Relaxed structures from a DFT study of the Σ3 (7 7 -11)/(-5 -5 13)[1-10] asymmetric tilt grain boundary in fcc Ir

They can include metastable forms and reference structures, such as a clean host or a free molecule. Learned potentials proposed many of the starting structures, and made any amorphous part.

One form of the boundary (Ir125), relaxed in r2SCAN:
125
Lattice="2.7188 0 0 -1.3594 20.1174 -0.0008 -1.3594 -2.6334 33.0704" pbc="T T T"
Ir 0.68 10.059 0
Ir 2.039 1.142 0.238
Ir -0.68 12.366 0.553
Ir 0.68 3.431 0.786
Ir 0.68 14.66 1.001
Ir 2.039 5.736 1.34
Ir -0.68 16.961 1.542
Ir 0.68 8.037 1.79
Ir 0.68 19.241 2.112
Ir -0.68 10.338 2.323
Ir 0.68 1.402 2.595
Ir 0.68 12.634 2.88
Ir 2.039 3.705 3.12
Ir -0.68 14.927 3.321
Ir 0.68 6.013 3.668
Ir 0.68 17.212 3.905
Ir -0.68 8.308 4.099
Ir -0.68 19.489 4.485
Ir 0.68 10.637 4.684
Ir 2.039 1.669 4.899
Ir -0.68 12.919 5.259
Ir 0.68 4.005 5.475
Ir 0.68 15.205 5.604
Ir -0.68 6.291 6.039
Ir -0.68 17.464 6.303
Ir 0.68 8.605 6.385
Ir 2.039 -0.398 6.886
Ir -0.68 10.859 6.971
Ir 0.68 1.959 7.178
Ir -0.68 14.458 7.704
Ir 2.039 4.212 7.754
Ir -0.68 7.715 8.421
Ir 0.68 17.35 8.571
Ir 0.68 12.35 8.667
Ir 2.039 1.037 9.195
Ir 0.68 5.661 9.473
Ir -0.68 10.17 9.593
Ir 0.68 14.768 9.922
Ir -0.68 19.056 10.157
Ir -0.68 3.498 10.377
Ir 0.68 8.071 10.678
Ir -0.68 12.598 10.976
Ir 0.68 17.025 11.235
Ir 0.68 1.41 11.442
Ir -0.68 5.941 11.773
Ir 0.68 10.466 11.951
Ir -0.68 14.95 12.278
Ir 2.039 -0.686 12.505
Ir 0.68 3.808 12.732
Ir -0.68 8.343 13.03
Ir 0.68 12.838 13.303
Ir -0.68 17.326 13.557
Ir -0.68 1.71 13.803
Ir 0.68 6.224 14.074
Ir -0.68 10.719 14.304
Ir 0.68 15.214 14.615
Ir 0.68 -0.399 14.837
Ir -0.68 4.099 15.075
Ir 0.68 8.607 15.37
Ir -0.68 13.102 15.65
Ir 0.68 17.604 15.887
Ir 0.68 1.99 16.132
Ir -0.68 6.493 16.417
Ir 0.68 10.989 16.653
Ir -0.68 15.493 16.938
Ir -0.68 -0.121 17.183
Ir 0.68 4.38 17.42
Ir -0.68 8.876 17.7
Ir 0.68 13.384 17.996
Ir -0.68 17.882 18.233
Ir -0.68 2.268 18.455
Ir 0.68 6.764 18.766
Ir -0.68 11.259 18.996
Ir 0.68 15.773 19.267
Ir 0.68 0.157 19.514
Ir -0.68 4.645 19.768
Ir 0.68 9.14 20.04
Ir -0.68 13.675 20.338
Ir -2.039 18.168 20.566
Ir 0.68 2.533 20.792
Ir -0.68 7.016 21.119
Ir 0.68 11.541 21.297
Ir -0.68 16.072 21.628
Ir -0.68 0.458 21.835
Ir 0.68 4.885 22.094
Ir -0.68 9.412 22.392
Ir 0.68 13.985 22.693
Ir 0.68 -1.573 22.913
Ir -0.68 2.715 23.148
Ir 0.68 7.313 23.477
Ir -0.68 11.822 23.597
Ir -2.039 16.445 23.875
Ir -0.68 5.133 24.404
Ir -0.68 0.132 24.499
Ir 0.68 9.767 24.649
Ir -2.039 13.271 25.316
Ir 0.68 3.025 25.367
Ir -0.68 15.523 25.892
Ir 0.68 6.624 26.099
Ir -2.039 17.881 26.184
Ir -0.68 8.878 26.685
Ir 0.68 0.019 26.767
Ir 0.68 11.192 27.032
Ir -0.68 2.277 27.466
Ir -0.68 13.478 27.595
Ir 0.68 4.564 27.812
Ir -2.039 15.813 28.171
Ir -0.68 6.846 28.386
Ir 0.68 -2.006 28.585
Ir 0.68 9.175 28.971
Ir -0.68 0.271 29.166
Ir -0.68 11.469 29.402
Ir 0.68 2.556 29.749
Ir -2.039 13.778 29.95
Ir -0.68 4.848 30.19
Ir -0.68 16.081 30.475
Ir 0.68 7.145 30.747
Ir -0.68 -1.758 30.958
Ir -0.68 9.446 31.28
Ir 0.68 0.522 31.528
Ir -2.039 11.746 31.73
Ir -0.68 2.822 32.069
Ir -0.68 14.051 32.284
Ir 0.68 5.117 32.517
Ir -2.039 16.34 32.833

One form of the boundary (Ir124), relaxed in r2SCAN:
124
Lattice="2.7188 0 0 -1.3594 20.1174 -0.0017 -1.3594 -0.5984 32.7203" pbc="T T T"
Ir 0.68 15.661 0.098
Ir 2.039 6.755 0.409
Ir -0.68 17.964 0.662
Ir 0.68 9.047 0.904
Ir 2.039 0.145 1.167
Ir -0.68 11.341 1.44
Ir 0.68 2.441 1.694
Ir 0.68 13.643 1.915
Ir 2.039 4.737 2.233
Ir -0.68 15.939 2.436
Ir 0.68 7.022 2.747
Ir 0.68 18.233 3
Ir -0.68 9.309 3.25
Ir 0.68 0.41 3.486
Ir 0.68 11.609 3.778
Ir 2.039 2.715 4.036
Ir -0.68 13.902 4.218
Ir 0.68 5.001 4.582
Ir 0.68 16.221 4.798
Ir -0.68 7.288 5.068
Ir -0.68 18.502 5.362
Ir 0.68 9.601 5.597
Ir 2.039 0.718 5.799
Ir -0.68 11.879 6.146
Ir 0.68 3.021 6.396
Ir 0.68 14.17 6.515
Ir 2.039 5.261 6.996
Ir -0.68 16.406 7.082
Ir 0.68 7.56 7.384
Ir -0.68 19.738 7.768
Ir -0.68 9.801 7.869
Ir 2.039 1.917 8.442
Ir -0.68 13.23 8.547
Ir 0.68 17.724 8.864
Ir 0.68 4.09 9.138
Ir -0.68 6.444 9.399
Ir 0.68 11.181 9.611
Ir -0.68 15.604 9.757
Ir 2.039 -0.067 10.077
Ir -0.68 9.014 10.472
Ir 0.68 13.545 10.826
Ir 2.039 2.609 11.057
Ir -0.68 18.02 11.152
Ir 0.68 6.946 11.569
Ir -0.68 11.445 11.907
Ir 0.68 15.917 12.13
Ir 0.68 0.398 12.306
Ir -0.68 4.849 12.548
Ir 0.68 9.317 12.843
Ir -0.68 13.827 13.183
Ir 0.68 18.373 13.419
Ir 0.68 2.743 13.487
Ir -0.68 7.219 13.894
Ir 0.68 11.719 14.195
Ir -0.68 16.24 14.45
Ir 2.039 0.636 14.643
Ir 0.68 5.102 14.878
Ir -0.68 9.615 15.195
Ir 0.68 14.135 15.524
Ir -0.68 18.629 15.743
Ir -0.68 2.989 15.904
Ir 0.68 7.507 16.211
Ir -0.68 12.01 16.509
Ir 0.68 16.527 16.816
Ir 0.68 0.887 16.977
Ir -0.68 5.381 17.196
Ir 0.68 9.902 17.525
Ir -0.68 14.414 17.842
Ir -2.039 18.88 18.077
Ir 0.68 3.276 18.271
Ir -0.68 7.797 18.525
Ir 0.68 12.297 18.826
Ir -0.68 16.773 19.234
Ir -0.68 1.144 19.301
Ir 0.68 5.689 19.537
Ir -0.68 10.199 19.877
Ir 0.68 14.667 20.172
Ir -0.68 19.118 20.414
Ir -0.68 3.599 20.59
Ir 0.68 8.071 20.814
Ir -0.68 12.571 21.152
Ir 0.68 1.496 21.568
Ir -2.039 16.907 21.663
Ir -0.68 5.971 21.894
Ir 0.68 10.502 22.248
Ir -2.039 19.583 22.644
Ir 0.68 3.913 22.964
Ir -0.68 8.335 23.109
Ir 0.68 13.072 23.322
Ir -0.68 15.426 23.583
Ir -0.68 1.792 23.856
Ir 0.68 6.286 24.173
Ir -2.039 17.599 24.278
Ir 0.68 9.715 24.852
Ir 0.68 -0.222 24.952
Ir -0.68 11.957 25.336
Ir 0.68 3.11 25.638
Ir -2.039 14.255 25.724
Ir -0.68 5.346 26.205
Ir -0.68 16.496 26.324
Ir 0.68 7.637 26.574
Ir -2.039 18.798 26.921
Ir -0.68 9.915 27.123
Ir 0.68 1.014 27.358
Ir 0.68 12.228 27.653
Ir -0.68 3.296 27.922
Ir -0.68 14.515 28.138
Ir 0.68 5.614 28.502
Ir -2.039 16.801 28.684
Ir -0.68 7.907 28.943
Ir -0.68 19.106 29.234
Ir 0.68 10.207 29.471
Ir -0.68 1.283 29.72
Ir -0.68 12.495 29.973
Ir 0.68 3.577 30.285
Ir -2.039 14.78 30.488
Ir -0.68 5.873 30.805
Ir -0.68 17.075 31.026
Ir 0.68 8.176 31.28
Ir -2.039 19.372 31.553
Ir -0.68 10.469 31.817
Ir 0.68 1.552 32.058
Ir -2.039 12.761 32.311
Ir -0.68 3.855 32.622

One form of the boundary (Ir125), relaxed in r2SCAN:
125
Lattice="2.7188 0 0 -1.3594 20.1174 0.0053 0 -5.4407 32.9262" pbc="T T T"
Ir 1.359 0 0
Ir 1.359 11.209 0.22
Ir 0 2.287 0.536
Ir 0 13.511 0.733
Ir 1.359 4.585 1.093
Ir 1.359 15.807 1.255
Ir 0 6.889 1.604
Ir 0 18.108 1.812
Ir 1.359 9.188 2.103
Ir 0 0.275 2.347
Ir 0 11.479 2.546
Ir 1.359 2.562 2.884
Ir 1.359 13.799 3.062
Ir 0 4.852 3.44
Ir 0 16.106 3.586
Ir 1.359 7.148 3.929
Ir 1.359 18.362 4.18
Ir 0 9.445 4.445
Ir 1.359 0.523 4.671
Ir 1.359 11.767 4.829
Ir 0 2.828 5.254
Ir 0 14.1 5.36
Ir 1.359 5.106 5.811
Ir 1.359 16.354 5.987
Ir 0 7.416 6.253
Ir 0 18.611 6.57
Ir 1.359 9.687 6.821
Ir 0 0.77 7.002
Ir 0 12.127 7.041
Ir 1.359 3.014 7.551
Ir 1.359 14.286 7.752
Ir 1.359 6.298 8.265
Ir 0 16.533 8.305
Ir 0 10.639 8.947
Ir 1.359 -0.256 9.031
Ir 0 4.252 9.389
Ir 1.359 8.558 9.503
Ir 0 13.265 9.837
Ir 1.359 17.797 10.144
Ir 1.359 2.119 10.258
Ir 0 6.573 10.616
Ir 1.359 11.224 11.047
Ir 0 15.662 11.03
Ir 0 0.037 11.336
Ir 1.359 4.493 11.71
Ir 0 9.015 11.897
Ir 1.359 13.594 12.16
Ir 0 18.051 12.465
Ir 0 2.387 12.651
Ir 1.359 6.913 12.961
Ir 0 11.452 13.318
Ir 1.359 15.941 13.435
Ir 1.359 0.305 13.723
Ir 0 4.813 14.009
Ir 1.359 9.314 14.229
Ir 0 13.833 14.52
Ir 0 -1.79 14.796
Ir 1.359 2.686 14.979
Ir 0 7.203 15.298
Ir 1.359 11.719 15.619
Ir 0 16.205 15.779
Ir 0 0.583 16.066
Ir 1.359 5.091 16.344
Ir 0 9.594 16.583
Ir 1.359 14.102 16.862
Ir 1.359 -1.52 17.149
Ir 0 2.966 17.309
Ir 1.359 7.483 17.63
Ir 0 11.999 17.949
Ir 1.359 16.476 18.131
Ir 1.359 0.852 18.408
Ir 0 5.372 18.699
Ir 1.359 9.872 18.918
Ir 0 14.38 19.205
Ir 0 -1.256 19.493
Ir 1.359 3.233 19.61
Ir 0 7.772 19.967
Ir 1.359 12.298 20.277
Ir 1.359 -3.366 20.463
Ir 0 1.092 20.768
Ir 1.359 5.671 21.031
Ir 0 10.192 21.218
Ir 1.359 14.648 21.591
Ir 1.359 -0.977 21.898
Ir 0 3.461 21.881
Ir 1.359 8.112 22.312
Ir 0 12.566 22.67
Ir 0 -3.112 22.783
Ir 1.359 1.421 23.09
Ir 0 6.127 23.425
Ir 1.359 10.433 23.538
Ir 0 14.941 23.897
Ir 1.359 4.046 23.981
Ir 1.359 -1.848 24.622
Ir 0 8.388 24.663
Ir 0 0.399 25.175
Ir 0 11.671 25.376
Ir 1.359 2.559 25.887
Ir 1.359 13.915 25.926
Ir 0 4.998 26.107
Ir 1.359 -3.926 26.357
Ir 1.359 7.27 26.674
Ir 0 -1.669 26.941
Ir 0 9.579 27.117
Ir 1.359 0.585 27.568
Ir 1.359 11.858 27.674
Ir 0 2.918 28.099
Ir 0 14.163 28.257
Ir 1.359 5.24 28.482
Ir 0 -3.676 28.748
Ir 0 7.538 28.998
Ir 1.359 -1.421 29.342
Ir 1.359 9.834 29.488
Ir 0 0.886 29.865
Ir 0 12.123 30.043
Ir 1.359 3.206 30.382
Ir 1.359 14.41 30.58
Ir 0 5.497 30.825
Ir 1.359 -3.423 31.116
Ir 1.359 7.797 31.324
Ir 0 -1.121 31.672
Ir 0 10.1 31.834
Ir 1.359 1.174 32.195
Ir 1.359 12.398 32.392
Ir 0 3.477 32.707

One form of the boundary (Ir248), relaxed in r2SCAN:
248
Lattice="5.4376 0 -0.0001 1.3594 20.1174 0.0021 1.3591 1.3368 32.7647" pbc="T T T"
Ir 2.034 10.059 -0.001
Ir 4.762 10.062 0
Ir 3.399 1.148 0.273
Ir 0.68 1.152 0.27
Ir 3.399 12.358 0.483
Ir 6.118 12.359 0.483
Ir 2.04 3.442 0.819
Ir 4.757 3.442 0.82
Ir 2.042 14.658 1.012
Ir 4.757 14.658 1.012
Ir 0.681 5.742 1.325
Ir 3.4 5.744 1.324
Ir 3.399 16.952 1.549
Ir 6.118 16.958 1.542
Ir 2.036 8.045 1.852
Ir 4.763 8.045 1.852
Ir 2.041 19.245 2.066
Ir 4.758 19.247 2.063
Ir 3.399 10.335 2.317
Ir 6.118 10.333 2.328
Ir 2.04 1.42 2.608
Ir 4.759 1.42 2.608
Ir 2.04 12.639 2.817
Ir 4.759 12.639 2.817
Ir 0.681 3.712 3.171
Ir 3.4 3.712 3.169
Ir 6.118 14.961 3.318
Ir 3.399 14.922 3.357
Ir 2.041 6.005 3.652
Ir 4.758 6.005 3.651
Ir 2.041 17.214 3.906
Ir 4.758 17.217 3.904
Ir 3.4 8.306 4.187
Ir 6.119 8.296 4.225
Ir 3.399 19.499 4.384
Ir 6.119 19.499 4.384
Ir 2.05 10.606 4.631
Ir 4.75 10.607 4.631
Ir 0.681 1.687 4.973
Ir 3.4 1.693 4.974
Ir 3.4 12.899 5.141
Ir 6.118 12.955 5.095
Ir 2.041 3.967 5.538
Ir 4.758 3.967 5.539
Ir 2.041 15.209 5.712
Ir 4.758 15.209 5.712
Ir 0.681 6.277 5.971
Ir 3.4 6.302 5.967
Ir 3.399 17.473 6.277
Ir 6.118 17.471 6.284
Ir 2.076 8.546 6.587
Ir 4.725 8.544 6.586
Ir 2.039 19.751 6.704
Ir 4.76 19.752 6.703
Ir 6.119 11.011 6.805
Ir 3.4 10.893 6.976
Ir 2.041 1.876 7.266
Ir 4.758 1.875 7.267
Ir 2.044 13.165 7.474
Ir 4.755 13.165 7.475
Ir 2.044 5.231 7.974
Ir 4.754 5.229 7.973
Ir 3.4 15.408 8.01
Ir 6.118 15.398 8.016
Ir 6.115 9.506 8.622
Ir 3.399 18.754 8.729
Ir 6.118 18.756 8.73
Ir 0.68 3.175 9.063
Ir 3.399 3.17 9.071
Ir 2.11 7.564 9.204
Ir 4.686 7.561 9.201
Ir 3.399 12.098 9.486
Ir 6.118 12.072 9.518
Ir 2.038 16.693 9.822
Ir 4.76 16.693 9.822
Ir 2.039 1.027 9.946
Ir 4.759 1.027 9.947
Ir 3.398 5.504 10.29
Ir 6.117 5.518 10.279
Ir 2.093 10.043 10.62
Ir 4.702 10.042 10.619
Ir 3.399 14.537 10.692
Ir 6.118 14.529 10.692
Ir 2.04 19.058 11.021
Ir 4.758 19.059 11.021
Ir 2.03 3.416 11.376
Ir 4.767 3.416 11.376
Ir 3.399 7.907 11.562
Ir 6.117 7.908 11.565
Ir 2.046 12.453 11.796
Ir 4.751 12.451 11.798
Ir 3.398 16.934 12.124
Ir 6.117 16.94 12.129
Ir 0.68 1.298 12.337
Ir 3.398 1.303 12.331
Ir 2.038 5.808 12.645
Ir 4.759 5.809 12.645
Ir 3.398 10.325 12.945
Ir 6.117 10.326 12.906
Ir 2.038 14.815 13.085
Ir 4.759 14.814 13.085
Ir 3.397 19.321 13.393
Ir 6.118 19.321 13.393
Ir 3.398 3.706 13.677
Ir 6.117 3.706 13.686
Ir 2.037 8.197 13.901
Ir 4.759 8.197 13.905
Ir 3.398 12.709 14.149
Ir 6.117 12.712 14.16
Ir 2.039 17.213 14.434
Ir 4.757 17.211 14.434
Ir 2.039 1.582 14.675
Ir 4.757 1.581 14.674
Ir 3.399 6.092 14.982
Ir 6.117 6.093 14.983
Ir 2.03 10.595 15.22
Ir 4.766 10.594 15.219
Ir 3.398 15.085 15.434
Ir 6.117 15.085 15.435
Ir 2.039 19.595 15.742
Ir 4.758 19.595 15.739
Ir 2.04 3.976 16.004
Ir 4.757 3.976 16.005
Ir 3.398 8.478 16.257
Ir 6.117 8.474 16.263
Ir 2.038 12.984 16.502
Ir 4.757 12.98 16.508
Ir 3.399 17.482 16.759
Ir 6.116 17.482 16.76
Ir 3.398 1.863 17.026
Ir 6.116 1.863 17.022
Ir 2.039 6.373 17.329
Ir 4.757 6.373 17.33
Ir 3.389 10.863 17.546
Ir 6.125 10.862 17.545
Ir 2.039 15.365 17.781
Ir 4.757 15.366 17.782
Ir 3.399 19.877 18.09
Ir 6.116 19.876 18.09
Ir 3.398 4.247 18.331
Ir 6.116 4.245 18.33
Ir 2.038 8.746 18.605
Ir 4.757 8.748 18.616
Ir 3.396 13.261 18.86
Ir 6.118 13.261 18.864
Ir 2.038 17.752 19.079
Ir 4.757 17.752 19.088
Ir 2.037 2.137 19.371
Ir 4.758 2.137 19.372
Ir 3.397 6.643 19.68
Ir 6.118 6.642 19.679
Ir 4.758 11.133 19.82
Ir 2.038 11.131 19.859
Ir 3.397 15.649 20.12
Ir 6.117 15.649 20.12
Ir 4.757 20.154 20.433
Ir 7.476 20.16 20.428
Ir 2.039 4.517 20.636
Ir 4.757 4.523 20.64
Ir 3.404 9.007 20.967
Ir 6.11 9.005 20.969
Ir 2.038 13.55 21.2
Ir 4.757 13.55 21.203
Ir 3.389 18.042 21.389
Ir 6.125 18.042 21.389
Ir 3.397 2.399 21.744
Ir 6.116 2.4 21.744
Ir 2.037 6.929 22.073
Ir 4.757 6.921 22.072
Ir 3.453 11.416 22.146
Ir 6.062 11.415 22.145
Ir 2.038 15.94 22.485
Ir 4.758 15.954 22.474
Ir 3.396 20.43 22.818
Ir 6.116 20.431 22.819
Ir 3.395 4.765 22.942
Ir 6.117 4.765 22.942
Ir 2.037 9.385 23.247
Ir 4.757 9.36 23.279
Ir 3.469 13.896 23.564
Ir 6.046 13.894 23.561
Ir 4.757 18.288 23.694
Ir 7.475 18.283 23.702
Ir 2.038 2.702 24.035
Ir 4.756 2.703 24.036
Ir 2.04 11.952 24.143
Ir 2.037 6.06 24.748
Ir 4.755 6.05 24.755
Ir 3.402 16.229 24.791
Ir 6.111 16.227 24.791
Ir 3.4 8.293 25.29
Ir 6.111 8.293 25.291
Ir 3.397 19.582 25.498
Ir 6.114 19.581 25.499
Ir 4.756 10.565 25.789
Ir 2.036 10.446 25.96
Ir 3.396 1.706 26.062
Ir 6.117 1.706 26.061
Ir 3.43 12.914 26.179
Ir 6.08 12.912 26.178
Ir 2.037 3.987 26.481
Ir 4.756 3.984 26.487
Ir 4.756 15.155 26.798
Ir 7.475 15.181 26.793
Ir 3.397 6.249 27.053
Ir 6.115 6.249 27.052
Ir 3.397 17.491 27.226
Ir 6.114 17.491 27.226
Ir 4.756 8.559 27.623
Ir 2.037 8.503 27.669
Ir 4.756 19.764 27.791
Ir 7.475 19.771 27.792
Ir 3.406 10.851 28.133
Ir 6.106 10.851 28.134
Ir 2.037 1.958 28.381
Ir 4.756 1.959 28.38
Ir 2.037 13.162 28.539
Ir 4.755 13.152 28.577
Ir 3.398 4.24 28.86
Ir 6.114 4.243 28.859
Ir 3.397 15.453 29.113
Ir 6.115 15.453 29.113
Ir 2.037 6.497 29.446
Ir 4.756 6.536 29.407
Ir 4.756 17.746 29.595
Ir 7.475 17.746 29.593
Ir 3.397 8.819 29.947
Ir 6.115 8.819 29.947
Ir 3.397 20.037 30.157
Ir 6.115 20.038 30.156
Ir 2.037 11.125 30.436
Ir 4.756 11.122 30.448
Ir 3.397 2.21 30.701
Ir 6.115 2.213 30.699
Ir 3.392 13.413 30.913
Ir 6.119 13.413 30.913
Ir 2.038 4.5 31.222
Ir 4.756 4.506 31.216
Ir 4.756 15.714 31.441
Ir 7.475 15.716 31.439
Ir 3.398 6.8 31.753
Ir 6.114 6.799 31.752
Ir 3.398 18.016 31.945
Ir 6.115 18.016 31.946
Ir 2.038 9.099 32.281
Ir 4.756 9.1 32.281
Ir 4.756 20.309 32.491
Ir 7.476 20.306 32.494
